Relaxed structures: R-3m Bi4Se3(0001) on P21 HfZrO4(001) [ferroelectric hafnia (100)]

5 cells of Bi4Se3(0001) on 3 of HfZrO4(001), with [10-10] along [110]; the film is strained by +0.2% and −3.6% in the plane and +3.2% along its normal. The learned potential PET-MAD placed the film on the substrate, for up to three pairs of terminations. DFT then relaxed up to 6 Å on each side of the interface, with the rest of the substrate held and the rest of the film rigid, and the same atoms of each slab alone.

The interface (20 Bi, 24 Hf, 96 O, 15 Se and 24 Zr atoms), relaxed in r2SCAN+rVV10:
179
Lattice="5.0394 5.0603 0 -10.0787 5.0603 0 0 0 48" pbc="T T F"
O -0.033 1.251 6.832
O -5.072 6.311 6.832
O -0.033 6.311 6.832
O -7.528 3.938 7.006
O -2.488 3.938 7.006
O 2.551 3.938 7.006
Zr -1.22 2.526 7.79
Zr -6.26 7.587 7.79
Zr -1.22 7.587 7.79
Zr -8.858 5.111 7.94
Zr -3.819 5.111 7.94
Zr 1.22 5.111 7.94
O -2.753 1.614 8.643
O -7.792 6.674 8.643
O -2.753 6.674 8.643
O -5.121 3.786 8.913
O -0.081 3.786 8.913
O -5.121 8.847 8.913
O -0.124 1.265 9.436
O -5.163 6.325 9.436
O -0.124 6.325 9.436
O -7.767 4.186 9.761
O -2.727 4.186 9.761
O 2.312 4.186 9.761
Hf -3.839 2.529 10.367
Hf 1.201 2.529 10.367
Hf -3.839 7.589 10.367
Hf -6.219 5.081 10.685
Hf -1.18 5.081 10.685
Hf 3.86 5.081 10.685
O -2.212 1.747 11.261
O -7.251 6.807 11.261
O -2.212 6.807 11.261
O -4.85 3.791 11.67
O 0.189 3.791 11.67
O -4.85 8.852 11.67
O 0.182 1.266 11.987
O -4.858 6.327 11.987
O 0.182 6.327 11.987
O -7.185 4.362 12.473
O -2.145 4.362 12.473
O 2.894 4.362 12.473
Zr -1.181 2.51 13.004
Zr -6.22 7.57 13.004
Zr -1.181 7.57 13.004
Zr -8.904 5.04 13.334
Zr -3.864 5.04 13.334
Zr 1.175 5.04 13.334
O -2.9 1.832 13.865
O -7.939 6.892 13.865
O -2.9 6.892 13.865
O -5.237 3.784 14.408
O -0.197 3.784 14.408
O -5.237 8.844 14.408
O -0.206 1.252 14.577
O -5.246 6.313 14.577
O -0.206 6.313 14.577
O -7.906 4.335 15.103
O -2.866 4.335 15.103
O 2.173 4.335 15.103
Hf -3.876 2.516 15.625
Hf 1.164 2.516 15.625
Hf -3.876 7.576 15.625
Hf -6.208 5.046 15.96
Hf -1.168 5.046 15.96
Hf 3.871 5.046 15.96
O -2.177 1.805 16.482
O -7.217 6.865 16.482
O -2.177 6.865 16.482
O -4.837 3.782 17.008
O 0.202 3.782 17.008
O -4.837 8.843 17.008
O 0.193 1.254 17.177
O -4.846 6.314 17.177
O 0.193 6.314 17.177
O -7.183 4.362 17.72
O -2.144 4.362 17.72
O 2.895 4.362 17.72
Zr -1.18 2.51 18.251
Zr -6.219 7.57 18.251
Zr -1.18 7.57 18.251
Zr -8.902 5.04 18.581
Zr -3.863 5.04 18.581
Zr 1.176 5.04 18.581
O -2.899 1.832 19.111
O -7.938 6.892 19.111
O -2.899 6.892 19.111
O -5.236 3.784 19.654
O -0.196 3.784 19.654
O -5.236 8.844 19.654
O -0.205 1.252 19.824
O -5.245 6.313 19.824
O -0.205 6.313 19.824
O -7.905 4.335 20.35
O -2.865 4.335 20.35
O 2.174 4.335 20.35
Hf -3.874 2.516 20.872
Hf 1.165 2.516 20.872
Hf -3.874 7.576 20.872
Hf -6.206 5.046 21.207
Hf -1.167 5.046 21.207
Hf 3.872 5.046 21.207
O -2.176 1.805 21.729
O -7.216 6.865 21.729
O -2.176 6.865 21.729
O -4.84 3.791 22.212
O 0.198 3.79 22.212
O -4.84 8.85 22.213
O 0.171 1.254 22.512
O -4.869 6.314 22.514
O 0.171 6.316 22.502
O 2.872 4.311 22.945
O -7.206 4.312 22.951
O -2.165 4.315 22.956
Zr -1.192 2.536 23.535
Zr -6.234 7.595 23.533
Zr -1.19 7.597 23.532
Zr -8.873 5.039 23.83
Zr -3.833 5.044 23.834
Zr 1.201 5.04 23.817
O -2.812 1.712 24.408
O -7.849 6.768 24.415
O -2.812 6.777 24.419
O -5.136 3.775 24.785
O -0.099 3.774 24.787
O -5.142 8.832 24.787
O -0.118 1.225 25.329
O -5.158 6.285 25.333
O -0.123 6.288 25.295
O -7.748 4.126 25.577
O -2.706 4.128 25.597
O 2.327 4.117 25.551
Hf -3.817 2.553 26.218
Hf 1.227 2.564 26.226
Hf -3.81 7.619 26.233
Hf 3.829 5.002 26.446
Hf -6.243 5.018 26.471
Hf -1.186 5.035 26.462
O -2.486 1.382 27.127
O -7.527 6.461 27.149
O -2.476 6.46 27.15
O -5.048 3.696 27.354
O 0.001 3.718 27.369
O -5.032 8.791 27.361
Bi -4.362 5.587 29.712
Bi -0.124 6.508 29.687
Bi -1.232 2.327 29.824
Bi 2.799 3.544 29.789
Bi -8.233 4.468 29.787
Bi -1.947 4.838 31.353
Bi 1.161 1.765 31.549
Bi -5.899 3.747 31.505
Bi 2.044 5.788 31.639
Bi -4.962 7.889 31.551
Se -3.651 3.037 34.23
Se 0.358 4.035 34.22
Se 4.402 5.061 34.222
Se -6.675 6.056 34.22
Se -2.65 7.074 34.219
Bi -1.329 2.334 35.772
Bi 2.702 3.346 35.772
Bi -8.384 4.358 35.772
Bi -4.353 5.37 35.772
Bi -0.321 6.382 35.772
Se 1.002 1.635 37.626
Se -6.053 3.659 37.626
Se -2.021 4.671 37.626
Se 2.01 5.684 37.626
Se -5.045 7.708 37.626
Bi -3.72 2.958 39.556
Bi 0.311 3.97 39.556
Bi 4.343 4.982 39.556
Bi -6.744 5.994 39.556
Bi -2.712 7.006 39.556
Se -1.385 2.265 41.059
Se 2.646 3.278 41.059
Se -8.44 4.29 41.059
Se -4.409 5.302 41.059
Se -0.377 6.314 41.059

The strained slab of R-3m Bi4Se3(0001) alone (20 Bi and 15 Se atoms), relaxed in r2SCAN+rVV10:
35
Lattice="5.0394 5.0603 0 -10.0787 5.0603 0 0 0 25.6" pbc="T T F"
Bi -1.227 2.473 7.167
Bi 2.805 3.485 7.167
Bi -8.282 4.497 7.167
Bi -4.25 5.509 7.167
Bi -0.219 6.522 7.167
Bi 1.096 1.776 8.928
Bi -5.959 3.8 8.928
Bi -1.928 4.813 8.928
Bi 2.103 5.825 8.928
Bi -4.952 7.849 8.928
Se -3.648 3.056 11.622
Se 0.384 4.068 11.622
Se 4.415 5.08 11.622
Se -6.672 6.093 11.622
Se -2.64 7.104 11.622
Bi -1.318 2.362 13.173
Bi 2.713 3.374 13.173
Bi -8.373 4.386 13.173
Bi -4.342 5.398 13.173
Bi -0.31 6.41 13.173
Se 1.014 1.663 15.027
Se -6.042 3.687 15.027
Se -2.01 4.699 15.027
Se 2.021 5.712 15.027
Se -5.034 7.736 15.027
Bi -3.709 2.986 16.957
Bi 0.322 3.998 16.957
Bi 4.354 5.01 16.957
Bi -6.733 6.022 16.957
Bi -2.701 7.034 16.957
Se -1.374 2.293 18.46
Se 2.658 3.305 18.46
Se -8.429 4.318 18.46
Se -4.397 5.33 18.46
Se -0.366 6.342 18.46

The interface (20 Bi, 24 Hf, 96 O, 15 Se and 24 Zr atoms), relaxed in r2SCAN+rVV10:
179
Lattice="5.0394 5.0603 0 -10.0787 5.0603 0 0 0 48" pbc="T T F"
O 0.007 1.216 6.792
O -5.032 6.276 6.792
O 0.007 6.276 6.792
O -7.593 3.902 6.982
O -2.554 3.902 6.982
O 2.485 3.902 6.982
Hf -3.832 2.496 7.721
Hf 1.207 2.496 7.721
Hf -3.832 7.556 7.721
Hf -6.269 5.092 7.904
Hf -1.23 5.092 7.904
Hf 3.809 5.092 7.904
O -2.33 1.572 8.588
O -7.369 6.633 8.588
O -2.33 6.633 8.588
O -4.938 3.769 8.829
O 0.101 3.769 8.829
O -4.938 8.83 8.829
O 0.096 1.246 9.375
O -4.943 6.306 9.375
O 0.096 6.306 9.375
O -7.303 4.206 9.717
O -2.263 4.206 9.717
O 2.776 4.206 9.717
Zr -1.208 2.51 10.332
Zr -6.247 7.57 10.332
Zr -1.208 7.57 10.332
Zr -8.889 5.065 10.623
Zr -3.85 5.065 10.623
Zr 1.189 5.065 10.623
O -2.867 1.769 11.213
O -7.906 6.83 11.213
O -2.867 6.83 11.213
O -5.218 3.786 11.647
O -0.178 3.786 11.647
O -5.218 8.846 11.647
O -0.197 1.26 11.951
O -5.236 6.321 11.951
O -0.196 6.321 11.951
O -7.907 4.335 12.429
O -2.868 4.335 12.429
O 2.172 4.335 12.429
Hf -3.877 2.516 12.951
Hf 1.163 2.516 12.951
Hf -3.877 7.576 12.951
Hf -6.209 5.046 13.287
Hf -1.169 5.046 13.287
Hf 3.87 5.046 13.287
O -2.178 1.805 13.809
O -7.218 6.865 13.809
O -2.179 6.865 13.809
O -4.838 3.782 14.334
O 0.201 3.782 14.334
O -4.838 8.843 14.334
O 0.192 1.254 14.504
O -4.847 6.314 14.504
O 0.192 6.314 14.504
O -7.185 4.362 15.047
O -2.145 4.362 15.047
O 2.894 4.362 15.047
Zr -1.181 2.51 15.577
Zr -6.22 7.57 15.577
Zr -1.181 7.57 15.577
Zr -8.904 5.04 15.908
Zr -3.864 5.04 15.908
Zr 1.175 5.04 15.908
O -2.9 1.832 16.438
O -7.939 6.892 16.438
O -2.9 6.892 16.438
O -5.237 3.784 16.981
O -0.197 3.784 16.981
O -5.237 8.844 16.981
O -0.206 1.252 17.151
O -5.246 6.313 17.151
O -0.206 6.313 17.151
O -7.906 4.335 17.676
O -2.866 4.335 17.676
O 2.173 4.335 17.676
Hf -3.876 2.516 18.198
Hf 1.164 2.516 18.198
Hf -3.876 7.576 18.198
Hf -6.208 5.046 18.534
Hf -1.168 5.046 18.534
Hf 3.871 5.046 18.534
O -2.177 1.805 19.055
O -7.217 6.865 19.055
O -2.177 6.865 19.055
O -4.837 3.782 19.581
O 0.202 3.782 19.581
O -4.837 8.843 19.581
O 0.193 1.254 19.751
O -4.846 6.314 19.751
O 0.193 6.314 19.751
O -7.183 4.362 20.294
O -2.144 4.362 20.294
O 2.895 4.362 20.294
Zr -1.18 2.51 20.824
Zr -6.219 7.57 20.824
Zr -1.18 7.57 20.824
Zr -8.902 5.04 21.154
Zr -3.863 5.04 21.154
Zr 1.176 5.04 21.154
O -2.899 1.832 21.685
O -7.938 6.892 21.685
O -2.899 6.892 21.685
O -5.229 3.791 22.175
O -0.189 3.792 22.171
O -5.229 8.852 22.176
O -0.184 1.253 22.491
O -5.225 6.311 22.488
O -0.19 6.311 22.482
O -7.88 4.285 22.906
O -2.841 4.284 22.905
O 2.2 4.292 22.904
Hf -3.861 2.536 23.471
Hf 1.185 2.545 23.468
Hf -3.858 7.601 23.47
Hf -6.239 5.045 23.794
Hf -1.203 5.045 23.79
Hf 3.844 5.046 23.799
O -2.28 1.681 24.381
O -7.321 6.738 24.365
O -2.287 6.736 24.373
O -4.914 3.779 24.725
O 0.113 3.769 24.721
O -4.913 8.833 24.733
O 0.102 6.292 25.225
O 0.091 1.216 25.266
O -4.957 6.283 25.258
O -7.324 4.153 25.529
O -2.286 4.158 25.531
O 2.748 4.15 25.504
Zr -1.211 2.574 26.191
Zr -6.292 7.611 26.192
Zr -1.213 7.621 26.189
Zr -8.881 4.996 26.409
Zr -3.832 5.038 26.403
Zr 1.225 5.05 26.385
O -2.543 1.413 27.136
O -7.646 6.485 27.119
O -2.549 6.479 27.12
O -5.008 3.707 27.325
O 0.043 3.756 27.315
O -5.059 8.761 27.334
Bi -0.184 6.57 29.739
Bi 2.731 3.67 29.809
Bi -8.268 4.638 29.833
Bi -4.307 5.691 29.794
Bi -1.201 2.622 29.922
Bi -3.636 3.305 31.522
Bi -2.495 7.316 31.5
Bi 4.503 5.274 31.6
Bi -6.606 6.398 31.564
Bi 0.483 4.352 31.671
Se 1.197 2.041 34.263
Se -5.865 4.071 34.265
Se -1.835 5.077 34.265
Se 2.209 6.099 34.264
Se -4.842 8.108 34.264
Bi -1.134 2.737 35.813
Bi 2.898 3.749 35.813
Bi -8.189 4.761 35.813
Bi -4.157 5.773 35.813
Bi -0.126 6.785 35.813
Se -0.441 0.4 37.668
Se -3.465 3.436 37.668
Se 0.566 4.448 37.668
Se -6.489 6.472 37.668
Se -2.457 7.484 37.668
Bi 1.258 2.113 39.598
Bi -5.798 4.137 39.598
Bi -1.766 5.15 39.598
Bi 2.265 6.162 39.598
Bi -4.79 8.186 39.598
Se -1.078 2.806 41.101
Se 2.954 3.818 41.101
Se -8.133 4.83 41.101
Se -4.101 5.842 41.101
Se -0.07 6.854 41.101

The interface (20 Bi, 24 Hf, 96 O, 15 Se and 24 Zr atoms), relaxed in r2SCAN+rVV10:
179
Lattice="5.0394 5.0603 0 -10.0787 5.0603 0 0 0 48" pbc="T T F"
O 0.007 1.216 6.929
O -5.032 6.276 6.929
O 0.007 6.276 6.929
O -7.593 3.902 7.119
O -2.554 3.902 7.119
O 2.485 3.902 7.119
Hf -3.832 2.496 7.859
Hf 1.207 2.496 7.859
Hf -3.832 7.556 7.859
Hf -6.269 5.092 8.041
Hf -1.23 5.092 8.041
Hf 3.809 5.092 8.041
O -2.33 1.572 8.726
O -7.369 6.633 8.726
O -2.33 6.633 8.726
O -4.938 3.769 8.967
O 0.101 3.769 8.967
O -4.938 8.83 8.967
O 0.096 1.246 9.513
O -4.943 6.306 9.513
O 0.096 6.306 9.513
O -7.303 4.206 9.854
O -2.263 4.206 9.854
O 2.776 4.206 9.854
Zr -1.208 2.51 10.47
Zr -6.247 7.57 10.47
Zr -1.208 7.57 10.47
Zr -8.889 5.065 10.761
Zr -3.85 5.065 10.761
Zr 1.189 5.065 10.761
O -2.867 1.769 11.351
O -7.906 6.83 11.351
O -2.867 6.83 11.351
O -5.218 3.786 11.784
O -0.178 3.786 11.784
O -5.218 8.846 11.784
O -0.197 1.26 12.088
O -5.236 6.321 12.088
O -0.196 6.321 12.088
O -7.907 4.335 12.567
O -2.868 4.335 12.567
O 2.172 4.335 12.567
Hf -3.877 2.516 13.089
Hf 1.163 2.516 13.089
Hf -3.877 7.576 13.089
Hf -6.209 5.046 13.424
Hf -1.169 5.046 13.424
Hf 3.87 5.046 13.424
O -2.178 1.805 13.946
O -7.218 6.865 13.946
O -2.179 6.865 13.946
O -4.838 3.782 14.472
O 0.201 3.782 14.472
O -4.838 8.843 14.472
O 0.192 1.254 14.641
O -4.847 6.314 14.641
O 0.192 6.314 14.641
O -7.185 4.362 15.184
O -2.145 4.362 15.184
O 2.894 4.362 15.184
Zr -1.181 2.51 15.715
Zr -6.22 7.57 15.715
Zr -1.181 7.57 15.715
Zr -8.904 5.04 16.045
Zr -3.864 5.04 16.045
Zr 1.175 5.04 16.045
O -2.9 1.832 16.576
O -7.939 6.892 16.576
O -2.9 6.892 16.576
O -5.237 3.784 17.118
O -0.197 3.784 17.118
O -5.237 8.844 17.118
O -0.206 1.252 17.288
O -5.246 6.313 17.288
O -0.206 6.313 17.288
O -7.906 4.335 17.814
O -2.866 4.335 17.814
O 2.173 4.335 17.814
Hf -3.876 2.516 18.336
Hf 1.164 2.516 18.336
Hf -3.876 7.576 18.336
Hf -6.208 5.046 18.671
Hf -1.168 5.046 18.671
Hf 3.871 5.046 18.671
O -2.177 1.805 19.193
O -7.217 6.865 19.193
O -2.177 6.865 19.193
O -4.837 3.782 19.719
O 0.202 3.782 19.719
O -4.837 8.843 19.719
O 0.193 1.254 19.888
O -4.846 6.314 19.888
O 0.193 6.314 19.888
O -7.183 4.362 20.431
O -2.144 4.362 20.431
O 2.895 4.362 20.431
Zr -1.18 2.51 20.962
Zr -6.219 7.57 20.962
Zr -1.18 7.57 20.962
Zr -8.902 5.04 21.292
Zr -3.863 5.04 21.292
Zr 1.176 5.04 21.292
O -2.899 1.832 21.822
O -7.938 6.892 21.822
O -2.899 6.892 21.822
O -5.228 3.792 22.305
O -0.191 3.793 22.311
O -5.229 8.851 22.309
O -0.186 1.251 22.626
O -5.231 6.31 22.618
O -0.181 6.315 22.633
O -7.881 4.282 23.041
O -2.84 4.295 23.039
O 2.2 4.283 23.039
Hf -3.852 2.549 23.606
Hf 1.181 2.542 23.609
Hf -3.861 7.595 23.611
Hf -6.246 5.045 23.927
Hf -1.194 5.05 23.941
Hf 3.84 5.043 23.931
O -2.286 1.672 24.5
O -7.33 6.732 24.51
O -2.28 6.743 24.52
O -4.935 3.763 24.856
O 0.128 3.775 24.867
O -4.913 8.842 24.857
O 0.079 1.222 25.398
O -4.941 6.294 25.353
O 0.084 6.271 25.425
O -2.296 4.14 25.63
O 2.751 4.149 25.662
O -7.327 4.16 25.676
Zr -1.263 2.543 26.33
Zr -6.251 7.624 26.327
Zr -1.207 7.642 26.346
Zr -8.869 5.046 26.549
Zr -3.811 5.054 26.508
Zr 1.194 4.983 26.557
O -2.604 1.406 27.255
O -7.592 6.494 27.258
O -2.559 6.472 27.256
O -4.989 3.777 27.448
O -5.002 8.769 27.448
O -0.03 3.689 27.459
Se -5.301 6.521 29.748
Se -2.35 3.593 29.764
Se 1.752 4.565 29.781
Se -9.379 5.601 29.774
Se -1.312 7.578 29.85
Bi -7.663 7.246 31.248
Bi -1.646 1.209 31.269
Bi -4.661 4.213 31.292
Bi -0.645 5.216 31.297
Bi -3.669 8.246 31.275
Se 0.118 2.916 33.194
Se -6.987 4.96 33.197
Se -2.922 5.976 33.196
Se 1.113 6.961 33.211
Se -5.967 9.019 33.188
Bi -2.242 3.624 35.066
Bi 1.789 4.636 35.066
Bi -9.297 5.648 35.066
Bi -5.266 6.66 35.066
Bi -1.234 7.672 35.066
Se -1.547 1.29 36.602
Se -4.57 4.327 36.602
Se -0.539 5.339 36.602
Se -7.594 7.363 36.602
Se -3.563 8.375 36.602
Bi -3.84 2.027 39.312
Bi 0.192 3.039 39.312
Bi -6.863 5.063 39.312
Bi -2.832 6.075 39.312
Bi -5.855 9.112 39.312
Bi -2.137 3.742 41.1
Bi 1.895 4.754 41.1
Bi -9.192 5.766 41.1
Bi -5.16 6.778 41.1
Bi -1.129 7.79 41.1

The strained slab of R-3m Bi4Se3(0001) alone (20 Bi and 15 Se atoms), relaxed in r2SCAN+rVV10:
35
Lattice="5.0394 5.0603 0 -10.0787 5.0603 0 0 0 25.6" pbc="T T F"
Se -2.308 3.546 7.139
Se 1.724 4.558 7.141
Se -9.364 5.569 7.139
Se -5.332 6.582 7.139
Se -1.301 7.594 7.137
Bi -1.621 1.201 8.641
Bi -4.645 4.236 8.64
Bi -0.612 5.248 8.64
Bi -7.669 7.272 8.642
Bi -3.636 8.285 8.64
Se 0.08 2.917 10.573
Se -6.974 4.941 10.572
Se -2.942 5.953 10.572
Se 1.089 6.965 10.572
Se -5.965 8.989 10.572
Bi -2.257 3.609 12.43
Bi 1.774 4.621 12.43
Bi -9.313 5.633 12.43
Bi -5.281 6.645 12.43
Bi -1.25 7.657 12.43
Se -1.562 1.276 13.965
Se -4.585 4.312 13.965
Se -0.554 5.324 13.965
Se -7.609 7.348 13.965
Se -3.578 8.36 13.965
Bi -3.855 2.012 16.676
Bi 0.177 3.025 16.676
Bi -6.878 5.049 16.676
Bi -2.847 6.061 16.676
Bi -5.87 9.097 16.676
Bi -2.152 3.727 18.463
Bi 1.88 4.739 18.463
Bi -9.207 5.752 18.463
Bi -5.175 6.764 18.463
Bi -1.144 7.776 18.463
